Relaxed surfaces of SrMg9In3 (C2/m)

Miller indices refer to the conventional cell with roughly a = 6.0 Å, b = 14.7 Å, c = 7.9 Å, beta = 111.8°. A slab's termination, or an adsorbate's site, needn't be the most stable one. Unless it was free, the lattice is the bulk crystal's, which may come from another functional.

A (11-1) slab with H added as an adsorbate (1 H, 6 In, 18 Mg and 2 Sr atoms), relaxed in RPBE with the first 14 atoms held:
27
Lattice="7.9952 0 0 1.1927 7.9428 0 0 0 25.6198" pbc="T T F"
Mg 4.029 3.509 6.796
In 2.766 6.027 7.706
In 6.322 1.997 7.856
Sr 6.803 5.902 8.094
Mg 3.271 0.843 8.187
Mg 1.319 3.162 8.207
Mg 0.289 0.26 9.476
Mg 4.4 3.814 9.893
Mg 5.328 0.704 10.631
Mg 7.399 2.95 10.622
Mg 1.474 5.196 10.613
In 3.997 6.921 10.622
Mg 2.402 2.086 11.351
Mg 6.513 5.64 11.769
In 3.963 0.009 13.319
Mg 5.506 2.765 13.271
In 8.562 3.936 13.327
Mg 3.54 5.077 13.283
Sr 9.161 7.929 13.354
Mg 2.562 2.187 14.815
Mg 6.593 5.789 14.989
Mg 3.811 7.12 15.993
In 5.223 0.887 16.118
Mg 7.576 2.745 16.059
Mg 1.575 5.058 16.105
Mg 4.551 3.978 16.207
H 8.558 3.88 17.198

A (110) slab (6 In, 18 Mg and 2 Sr atoms), relaxed in RPBE with the first 12 atoms held:
26
Lattice="7.9952 0 0 -1.1934 7.9434 0 0 0 24.5766" pbc="T T F"
Mg 1.474 5.646 10.024
Sr 0 0 11.521
In 3.998 0 11.521
Mg -0.597 3.972 11.521
Mg 4.4 5.101 11.484
Mg 2.402 2.842 11.558
Mg 5.328 2.297 13.018
Mg 1.243 5.828 13.375
In 2.805 1.022 14.18
Mg 0.289 2.742 14.174
In 6.206 4.994 14.18
Mg 4.127 7.246 14.187
Mg 7.871 0.089 8.007
Mg 3.463 3.869 8.53
In 4.013 6.864 8.58
Mg 2.789 0.778 8.816
Mg 6.441 5.058 8.81
In 0.573 2.855 8.886
Mg 5.584 2.03 9.663
Mg 3.194 4.1 14.922
Mg -0.876 7.694 15.488
Mg 0.171 4.762 16.573
Mg 2.099 7.109 16.592
Sr 5.605 2.021 16.701
Mg 4.999 5.871 16.959
In 1.777 2.115 17.08

A (110) slab (6 In, 18 Mg and 2 Sr atoms), relaxed in RPBE with the first 15 atoms held:
26
Lattice="7.9952 0 0 -1.1934 7.9434 0 0 0 24.5766" pbc="T T F"
Mg 7.871 0.089 6.757
Mg 3.463 3.869 7.28
In 4.013 6.864 7.33
Mg 2.789 0.778 7.566
In 0.573 2.855 7.636
Mg 6.441 5.058 7.56
Mg 5.584 2.03 8.413
Mg 1.474 5.646 8.774
Mg 4.4 5.101 10.234
Sr 0 0 10.271
In 3.998 0 10.271
Mg 2.402 2.842 10.308
Mg -0.597 3.972 10.271
Mg 5.328 2.297 11.768
Mg 1.243 5.828 12.125
Mg 0.275 2.625 12.947
In 6.183 4.986 12.886
Mg 4.213 7.272 12.934
In 2.818 1.068 12.961
Mg 3.187 4.109 13.679
Mg -0.833 7.65 14.27
Mg 0.167 4.731 15.276
Mg 2.14 7.051 15.291
Sr 5.597 2.003 15.452
Mg 5.028 5.839 15.704
In 1.787 2.106 15.863

A (110) slab with H added as an adsorbate (1 H, 6 In, 18 Mg and 2 Sr atoms), relaxed in RPBE with the first 15 atoms held:
27
Lattice="7.9952 0 0 -1.1934 7.9434 0 0 0 24.5766" pbc="T T F"
Mg 7.871 0.089 6.757
Mg 3.463 3.869 7.28
In 4.013 6.864 7.33
Mg 2.789 0.778 7.566
In 0.573 2.855 7.636
Mg 6.441 5.058 7.56
Mg 5.584 2.03 8.413
Mg 1.474 5.646 8.774
Mg 4.4 5.101 10.234
Sr 0 0 10.271
In 3.998 0 10.271
Mg 2.402 2.842 10.308
Mg -0.597 3.972 10.271
Mg 5.328 2.297 11.768
Mg 1.243 5.828 12.125
In 6.218 5.029 12.853
In 2.826 1.012 13.019
Mg 0.28 2.644 12.999
Mg 4.206 7.255 12.957
Mg 3.204 4.095 13.626
Mg -0.843 7.648 14.326
Mg 2.098 6.901 15.343
Mg -0.002 4.691 15.426
Sr 5.573 2.04 15.515
Mg 5 5.748 15.691
In 1.843 2.175 15.879
H 6.219 4.329 16.392
